Relaxed structures from a DFT study of SiMe(OMe)3 adsorbed on bare Cu(111)

They can include metastable forms and reference structures, such as a clean host or a free molecule. Learned potentials proposed many of the starting structures, and made any amorphous part.

A slab (C4Cu64H12O3Si), relaxed in r2SCAN+rVV10 with the first 32 atoms held:
84
Lattice="10.07 0 0 -5.035 8.7209 0 0 0 27" pbc="T T F"
Cu 0 1.454 5
Cu 2.518 1.454 5
Cu 5.035 1.454 5
Cu 7.553 1.454 5
Cu -1.259 3.634 5
Cu 1.259 3.634 5
Cu 3.776 3.634 5
Cu 6.294 3.634 5
Cu -2.518 5.814 5
Cu 0 5.814 5
Cu 2.518 5.814 5
Cu 5.035 5.814 5
Cu -3.776 7.994 5
Cu -1.259 7.994 5
Cu 1.259 7.994 5
Cu 3.776 7.994 5
Cu 1.259 0.727 7.056
Cu 3.776 0.727 7.056
Cu 6.294 0.727 7.056
Cu 8.811 0.727 7.056
Cu 0 2.907 7.056
Cu 2.518 2.907 7.056
Cu 5.035 2.907 7.056
Cu 7.553 2.907 7.056
Cu -1.259 5.087 7.056
Cu 1.259 5.087 7.056
Cu 3.776 5.087 7.056
Cu 6.294 5.087 7.056
Cu -2.518 7.267 7.056
Cu 0 7.267 7.056
Cu 2.518 7.267 7.056
Cu 5.035 7.267 7.056
Cu 2.475 0.017 9.076
Cu 5 0.022 9.088
Cu 7.519 0.022 9.094
Cu 10.032 0.019 9.089
Cu 1.218 2.216 9.111
Cu 3.742 2.202 9.087
Cu 6.259 2.203 9.098
Cu 8.773 2.2 9.092
Cu -0.028 4.386 9.142
Cu 2.471 4.376 9.113
Cu 5.002 4.385 9.09
Cu 7.515 4.38 9.089
Cu -1.286 6.551 9.11
Cu 1.21 6.556 9.116
Cu 3.742 6.563 9.09
Cu 6.254 6.563 9.087
Cu -0.059 1.465 11.109
Cu 2.48 1.463 11.092
Cu 4.992 1.481 11.127
Cu 7.503 1.479 11.14
Cu -1.333 3.645 11.111
Cu 3.754 3.658 11.107
Cu 6.244 3.66 11.138
Cu -2.589 5.836 11.103
Cu 4.988 5.842 11.135
Cu 2.494 5.854 11.106
Cu -3.827 8.019 11.12
Cu -1.314 8.038 11.092
Cu 1.219 8.039 11.114
Cu 3.731 8.021 11.136
Cu 1.224 3.651 11.207
Cu -0.051 5.853 11.209
O 1.256 3.633 13.458
O -0.136 5.82 13.457
H 1.704 1.63 13.596
H -1.837 6.968 13.615
H 3.078 2.725 13.882
H -0.312 7.846 13.884
C 2.012 2.569 14.065
C -0.846 6.911 14.072
H 2.861 6.184 14.285
Si 0.813 4.888 14.435
H -1.023 2.64 14.849
H -1.981 4.131 14.809
H 1.813 2.52 15.139
C 2.253 5.806 15.111
H -0.951 6.743 15.148
C -1.264 3.554 15.401
O -0.084 4.317 15.67
H 2.881 5.165 15.733
H 1.934 6.655 15.718
H -1.715 3.29 16.356

A slab (C4Cu64H12O3Si), relaxed in r2SCAN+rVV10 with the first 32 atoms held:
84
Lattice="10.07 0 0 -5.035 8.7209 0 0 0 27" pbc="T T F"
Cu 0 1.454 5
Cu 2.518 1.454 5
Cu 5.035 1.454 5
Cu 7.553 1.454 5
Cu -1.259 3.634 5
Cu 1.259 3.634 5
Cu 3.776 3.634 5
Cu 6.294 3.634 5
Cu -2.518 5.814 5
Cu 0 5.814 5
Cu 2.518 5.814 5
Cu 5.035 5.814 5
Cu -3.776 7.994 5
Cu -1.259 7.994 5
Cu 1.259 7.994 5
Cu 3.776 7.994 5
Cu 1.259 0.727 7.056
Cu 3.776 0.727 7.056
Cu 6.294 0.727 7.056
Cu 8.811 0.727 7.056
Cu 0 2.907 7.056
Cu 2.518 2.907 7.056
Cu 5.035 2.907 7.056
Cu 7.553 2.907 7.056
Cu -1.259 5.087 7.056
Cu 1.259 5.087 7.056
Cu 3.776 5.087 7.056
Cu 6.294 5.087 7.056
Cu -2.518 7.267 7.056
Cu 0 7.267 7.056
Cu 2.518 7.267 7.056
Cu 5.035 7.267 7.056
Cu 2.479 0.032 9.106
Cu 4.999 0.021 9.087
Cu 7.515 0.022 9.095
Cu 10.033 0.019 9.09
Cu 1.228 2.207 9.13
Cu 3.731 2.206 9.128
Cu 6.259 2.203 9.087
Cu 8.773 2.202 9.087
Cu -0.028 4.378 9.105
Cu 2.48 4.373 9.13
Cu 4.989 4.376 9.106
Cu 7.513 4.385 9.082
Cu -1.297 6.559 9.082
Cu 1.219 6.563 9.088
Cu 3.739 6.563 9.089
Cu 6.261 6.562 9.084
Cu -0.069 1.468 11.106
Cu 5.01 1.47 11.106
Cu 7.504 1.479 11.131
Cu -1.323 3.661 11.101
Cu 6.26 3.659 11.115
Cu -2.564 5.841 11.123
Cu -0.053 5.854 11.115
Cu 2.467 5.866 11.106
Cu 4.996 5.855 11.102
Cu -3.831 8.011 11.116
Cu -1.298 8.007 11.102
Cu 1.213 8.023 11.13
Cu 3.725 8.024 11.133
Cu 2.469 1.464 11.186
Cu 1.196 3.672 11.189
Cu 3.745 3.668 11.185
O 1.13 3.661 13.644
O 2.514 1.411 13.652
O 3.772 3.733 13.651
H -0.865 4.11 13.707
H 5.149 5.244 13.704
H -1.889 8.187 13.712
H 4.437 0.659 13.956
H -0.496 2.394 13.969
H 3.473 5.776 13.953
C 3.395 0.417 14.187
Si 2.47 2.936 14.243
C -0.172 3.415 14.187
C 4.2 4.992 14.183
H 3.258 0.328 15.269
H -0.174 3.591 15.267
H 4.348 4.919 15.264
C 2.466 2.94 16.096
H 1.712 2.256 16.49
H 3.435 2.631 16.493
H 2.249 3.936 16.488

A slab (C4Cu64H12O3Si), relaxed in r2SCAN+rVV10 with the first 32 atoms held:
84
Lattice="10.07 0 0 -5.035 8.7209 0 0 0 27" pbc="T T F"
Cu 0 1.454 5
Cu 2.518 1.454 5
Cu 5.035 1.454 5
Cu 7.553 1.454 5
Cu -1.259 3.634 5
Cu 1.259 3.634 5
Cu 3.776 3.634 5
Cu 6.294 3.634 5
Cu -2.518 5.814 5
Cu 0 5.814 5
Cu 2.518 5.814 5
Cu 5.035 5.814 5
Cu -3.776 7.994 5
Cu -1.259 7.994 5
Cu 1.259 7.994 5
Cu 3.776 7.994 5
Cu 1.259 0.727 7.056
Cu 3.776 0.727 7.056
Cu 6.294 0.727 7.056
Cu 8.811 0.727 7.056
Cu 0 2.907 7.056
Cu 2.518 2.907 7.056
Cu 5.035 2.907 7.056
Cu 7.553 2.907 7.056
Cu -1.259 5.087 7.056
Cu 1.259 5.087 7.056
Cu 3.776 5.087 7.056
Cu 6.294 5.087 7.056
Cu -2.518 7.267 7.056
Cu 0 7.267 7.056
Cu 2.518 7.267 7.056
Cu 5.035 7.267 7.056
Cu 2.484 0.022 9.087
Cu 5 0.023 9.098
Cu 7.514 0.021 9.09
Cu 10.03 0.035 9.11
Cu 1.212 2.196 9.114
Cu 3.743 2.204 9.091
Cu 6.256 2.2 9.09
Cu 8.784 2.206 9.141
Cu -0.047 4.376 9.115
Cu 2.484 4.382 9.091
Cu 4.997 4.381 9.088
Cu 7.527 4.37 9.111
Cu -1.293 6.563 9.088
Cu 1.227 6.562 9.093
Cu 3.739 6.559 9.088
Cu 6.252 6.558 9.076
Cu 2.494 1.477 11.111
Cu 4.986 1.479 11.139
Cu 7.479 1.465 11.11
Cu 1.237 3.673 11.108
Cu 3.732 3.661 11.136
Cu 6.226 3.656 11.108
Cu 2.473 5.84 11.136
Cu 4.986 5.838 11.12
Cu -2.572 5.857 11.093
Cu -0.038 5.86 11.111
Cu -3.811 8.003 11.091
Cu -1.301 8.023 11.128
Cu 1.21 8.02 11.139
Cu 3.717 8.004 11.104
Cu -0.034 1.469 11.207
Cu -1.306 3.673 11.208
O -0.05 1.422 13.452
O -1.329 3.68 13.459
H 7.152 4.98 13.592
H 5.268 8.107 13.579
H 1.681 0.368 13.911
H -1.324 5.706 13.918
C 0.602 0.293 14.065
C -1.95 4.824 14.075
Si -0.508 2.651 14.454
H 1.593 3.867 14.51
H 7.594 0.513 14.571
H 6.693 2.038 14.624
H 0.372 0.248 15.133
H -2.103 4.652 15.144
C 7.357 1.381 15.195
C 0.925 3.459 15.273
O 8.548 2.071 15.59
H 1.492 2.751 15.88
H 0.608 4.276 15.924
H 6.849 1.048 16.098

A slab (C4Cu64H12O3Si), relaxed in r2SCAN+rVV10 with the first 32 atoms held:
84
Lattice="10.07 0 0 -5.035 8.7209 0 0 0 27" pbc="T T F"
Cu 0 1.454 5
Cu 2.518 1.454 5
Cu 5.035 1.454 5
Cu 7.553 1.454 5
Cu -1.259 3.634 5
Cu 1.259 3.634 5
Cu 3.776 3.634 5
Cu 6.294 3.634 5
Cu -2.518 5.814 5
Cu 0 5.814 5
Cu 2.518 5.814 5
Cu 5.035 5.814 5
Cu -3.776 7.994 5
Cu -1.259 7.994 5
Cu 1.259 7.994 5
Cu 3.776 7.994 5
Cu 1.259 0.727 7.056
Cu 3.776 0.727 7.056
Cu 6.294 0.727 7.056
Cu 8.811 0.727 7.056
Cu 0 2.907 7.056
Cu 2.518 2.907 7.056
Cu 5.035 2.907 7.056
Cu 7.553 2.907 7.056
Cu -1.259 5.087 7.056
Cu 1.259 5.087 7.056
Cu 3.776 5.087 7.056
Cu 6.294 5.087 7.056
Cu -2.518 7.267 7.056
Cu 0 7.267 7.056
Cu 2.518 7.267 7.056
Cu 5.035 7.267 7.056
Cu 2.479 0.022 9.089
Cu 5.008 0.015 9.117
Cu 7.505 0.011 9.113
Cu 10.035 0.021 9.089
Cu 1.223 2.2 9.089
Cu 3.734 2.202 9.089
Cu 6.255 2.203 9.089
Cu 8.781 2.198 9.08
Cu -0.033 4.395 9.112
Cu 2.483 4.381 9.089
Cu 4.995 4.383 9.095
Cu 7.513 4.383 9.09
Cu -1.285 6.556 9.118
Cu 1.212 6.568 9.142
Cu 3.741 6.561 9.089
Cu 6.254 6.566 9.09
Cu -0.042 1.477 11.123
Cu 2.469 1.48 11.133
Cu 4.977 1.502 11.107
Cu 7.514 1.496 11.094
Cu -1.316 3.645 11.093
Cu 1.227 3.643 11.11
Cu 3.732 3.659 11.137
Cu 6.241 3.665 11.128
Cu -2.587 5.84 11.111
Cu 2.5 5.824 11.11
Cu 4.991 5.84 11.137
Cu -3.824 8.022 11.133
Cu -1.328 8.034 11.111
Cu 3.751 8.017 11.113
Cu -0.051 5.83 11.209
Cu 1.218 8.031 11.21
O -0.071 5.805 13.465
O 1.185 8.074 13.466
H 6.408 1.401 13.596
H -1.63 4.463 13.559
H 7.903 0.484 13.907
H -0.029 3.786 13.952
C 6.823 0.51 14.074
C -0.683 4.653 14.073
H 3.694 0.276 14.458
Si 0.678 6.873 14.476
H -2.192 7.441 14.454
H 2.791 5.693 14.693
H 6.606 0.542 15.146
H -0.882 4.835 15.133
C -1.588 8.12 15.065
C 2.067 6.103 15.402
O -0.403 7.47 15.538
H -2.165 8.433 15.934
H 1.72 5.293 16.046
H 2.58 6.832 16.032

The free adsorbate (C4H12O3Si), relaxed in r2SCAN+rVV10:
20
C4H12O3Si
Si 0.247 0.16 -0.183
C 1.686 1.09 0.506
H 1.353 1.919 1.133
H 2.311 0.446 1.127
H 2.306 1.497 -0.295
C 1.51 -2.132 -0.696
O 0.681 -1.078 -1.154
H 2.551 -1.807 -0.612
H 1.458 -2.944 -1.421
H 1.182 -2.511 0.278
C -1.777 -1.146 0.974
O -0.591 -0.378 1.119
H -1.584 -2.075 0.429
H -2.549 -0.587 0.437
H -2.146 -1.39 1.97
C -1.35 2.232 -0.698
O -0.701 1.06 -1.159
H -2.114 2.506 -1.425
H -0.644 3.063 -0.606
H -1.831 2.075 0.274

A slab (C4Cu64H12O3Si), relaxed in rev-vdW-DF2 with the first 32 atoms held:
84
Lattice="10.204 0 0 -5.102 8.8369 0 0 0 27.3591" pbc="T T F"
Cu 0 1.473 5.066
Cu 2.551 1.473 5.066
Cu 5.102 1.473 5.066
Cu 7.653 1.473 5.066
Cu -1.276 3.682 5.066
Cu 1.276 3.682 5.066
Cu 3.826 3.682 5.066
Cu 6.378 3.682 5.066
Cu -2.551 5.891 5.066
Cu 0 5.891 5.066
Cu 2.551 5.891 5.066
Cu 5.102 5.891 5.066
Cu -3.826 8.1 5.066
Cu -1.276 8.1 5.066
Cu 1.276 8.1 5.066
Cu 3.826 8.1 5.066
Cu 1.276 0.737 7.15
Cu 3.826 0.737 7.15
Cu 6.378 0.737 7.15
Cu 8.928 0.737 7.15
Cu 0 2.946 7.15
Cu 2.551 2.946 7.15
Cu 5.102 2.946 7.15
Cu 7.653 2.946 7.15
Cu -1.276 5.155 7.15
Cu 1.276 5.155 7.15
Cu 3.826 5.155 7.15
Cu 6.378 5.155 7.15
Cu -2.551 7.364 7.15
Cu 0 7.364 7.15
Cu 2.552 7.364 7.15
Cu 5.102 7.364 7.15
Cu 2.512 0.016 9.194
Cu 5.07 0.021 9.206
Cu 7.623 0.02 9.212
Cu 10.169 0.017 9.208
Cu 1.238 2.243 9.227
Cu 3.796 2.229 9.206
Cu 6.345 2.23 9.216
Cu 8.893 2.228 9.21
Cu 2.508 4.432 9.231
Cu 5.071 4.441 9.21
Cu 7.619 4.436 9.21
Cu -1.3 6.636 9.227
Cu 1.231 6.641 9.232
Cu 3.795 6.648 9.209
Cu 6.342 6.647 9.207
Cu -0.026 4.443 9.258
Cu 2.518 1.481 11.238
Cu -1.325 8.139 11.238
Cu -0.052 1.483 11.257
Cu 5.063 1.498 11.277
Cu 7.609 1.495 11.287
Cu -1.34 3.693 11.262
Cu 3.804 3.703 11.259
Cu 6.333 3.705 11.286
Cu -2.612 5.912 11.256
Cu 2.53 5.926 11.255
Cu 5.061 5.916 11.283
Cu -3.87 8.122 11.271
Cu 1.24 8.141 11.26
Cu 3.787 8.124 11.284
Cu 1.244 3.698 11.351
Cu -0.043 5.926 11.351
O 1.228 3.67 13.706
O -0.089 5.919 13.707
H 1.606 1.641 13.802
H -1.68 7.234 13.802
H 3.021 2.685 14.152
H -0.081 7.964 14.154
C 1.937 2.563 14.305
C -0.714 7.075 14.306
H 2.966 6.196 14.453
Si 0.862 4.966 14.68
H -1.96 4.312 15.184
H -1.066 2.769 15.282
C 2.363 5.844 15.306
H 1.712 2.492 15.381
H -0.887 6.912 15.382
C -1.243 3.732 15.788
H 2.988 5.181 15.921
H 2.09 6.716 15.919
O -0.016 4.452 15.972
H -1.674 3.546 16.78

A slab (C4Cu64H12O3Si), relaxed in vdW-DF2 with the first 32 atoms held:
84
Lattice="10.6168 0 0 -5.3084 9.1944 0 0 0 28.4661" pbc="T T F"
Cu 0 1.533 5.271
Cu 2.655 1.533 5.271
Cu 5.308 1.533 5.271
Cu 7.963 1.533 5.271
Cu -1.327 3.831 5.271
Cu 1.327 3.831 5.271
Cu 3.981 3.831 5.271
Cu 6.636 3.831 5.271
Cu -2.655 6.13 5.271
Cu 0 6.13 5.271
Cu 2.655 6.13 5.271
Cu 5.308 6.13 5.271
Cu -3.981 8.428 5.271
Cu -1.327 8.428 5.271
Cu 1.327 8.428 5.271
Cu 3.981 8.428 5.271
Cu 1.327 0.766 7.439
Cu 3.981 0.766 7.439
Cu 6.636 0.766 7.439
Cu 9.289 0.766 7.439
Cu 0 3.065 7.439
Cu 2.655 3.065 7.439
Cu 5.308 3.065 7.439
Cu 7.963 3.065 7.439
Cu -1.327 5.363 7.439
Cu 1.327 5.363 7.439
Cu 3.981 5.363 7.439
Cu 6.636 5.363 7.439
Cu -2.655 7.662 7.439
Cu 0 7.662 7.439
Cu 2.655 7.662 7.439
Cu 5.308 7.662 7.439
Cu 2.626 0.009 9.57
Cu 5.288 0.015 9.58
Cu 7.94 0.013 9.588
Cu 10.591 0.013 9.584
Cu 1.3 2.322 9.598
Cu 3.96 2.311 9.578
Cu 6.612 2.312 9.589
Cu 9.265 2.309 9.585
Cu -0.019 4.613 9.619
Cu 2.623 4.607 9.598
Cu 5.288 4.614 9.58
Cu 7.939 4.608 9.58
Cu -1.345 6.902 9.593
Cu 1.295 6.905 9.601
Cu 3.959 6.91 9.582
Cu 6.607 6.912 9.578
Cu -0.03 1.538 11.736
Cu 2.636 1.531 11.709
Cu 5.286 1.545 11.743
Cu -1.372 3.831 11.73
Cu 3.977 3.843 11.717
Cu -2.7 6.141 11.711
Cu 5.283 6.144 11.748
Cu 2.645 6.154 11.725
Cu -4.008 8.442 11.738
Cu 1.304 8.448 11.741
Cu 3.958 8.442 11.75
Cu -1.355 8.454 11.712
Cu 7.935 1.542 11.752
Cu 1.311 3.839 11.79
Cu 6.609 3.843 11.75
Cu -0.029 6.147 11.787
H 2.25 2.013 14.477
O 1.426 3.912 14.485
O -0.252 5.912 14.479
H -2.144 6.757 14.549
H -0.809 7.907 14.795
H 3.405 3.31 14.858
C 2.386 2.949 15.019
C -1.175 6.903 15.026
H 2.73 6.715 15.207
Si 0.852 5.139 15.457
H 2.216 2.779 16.086
C 2.202 6.278 16.06
H -1.281 6.786 16.107
H -0.667 2.655 16.166
H -1.844 3.988 16.194
C -0.982 3.551 16.707
H 2.929 5.746 16.678
H 1.79 7.095 16.659
O 0.107 4.511 16.799
H -1.263 3.283 17.724

The free adsorbate (C4H12O3Si), relaxed in rev-vdW-DF2:
20
C4H12O3Si
Si -0.03 0.165 -0.372
C 0.1 -0.53 -2.087
H -0.659 -1.305 -2.264
H -0.045 0.26 -2.836
H 1.089 -0.984 -2.252
C 2.455 1.062 0.248
O 1.086 1.323 -0.042
H 2.978 0.644 -0.63
H 2.558 0.36 1.09
H 2.933 2.015 0.515
C -1.95 1.559 0.908
O -1.515 0.853 -0.254
H -1.376 2.489 1.04
H -1.841 0.945 1.817
H -3.011 1.809 0.774
C -0.589 -2.176 0.865
O 0.201 -0.995 0.783
H -0.32 -2.703 1.791
H -0.396 -2.848 0.012
H -1.666 -1.942 0.893

The free adsorbate (C4H12O3Si), relaxed in vdW-DF2:
20
C4H12O3Si
Si -0.031 0.16 -0.377
C 0.09 -0.525 -2.112
H -0.661 -1.297 -2.291
H -0.064 0.266 -2.849
H 1.074 -0.967 -2.289
C 2.487 1.066 0.267
O 1.097 1.322 -0.048
H 3.002 0.608 -0.582
H 2.572 0.411 1.136
H 2.953 2.026 0.487
C -1.975 1.592 0.913
O -1.525 0.852 -0.25
H -1.382 2.5 1.04
H -1.899 0.983 1.818
H -3.018 1.858 0.745
C -0.584 -2.224 0.877
O 0.211 -1.021 0.772
H -0.259 -2.757 1.769
H -0.438 -2.868 0.005
H -1.648 -1.985 0.97
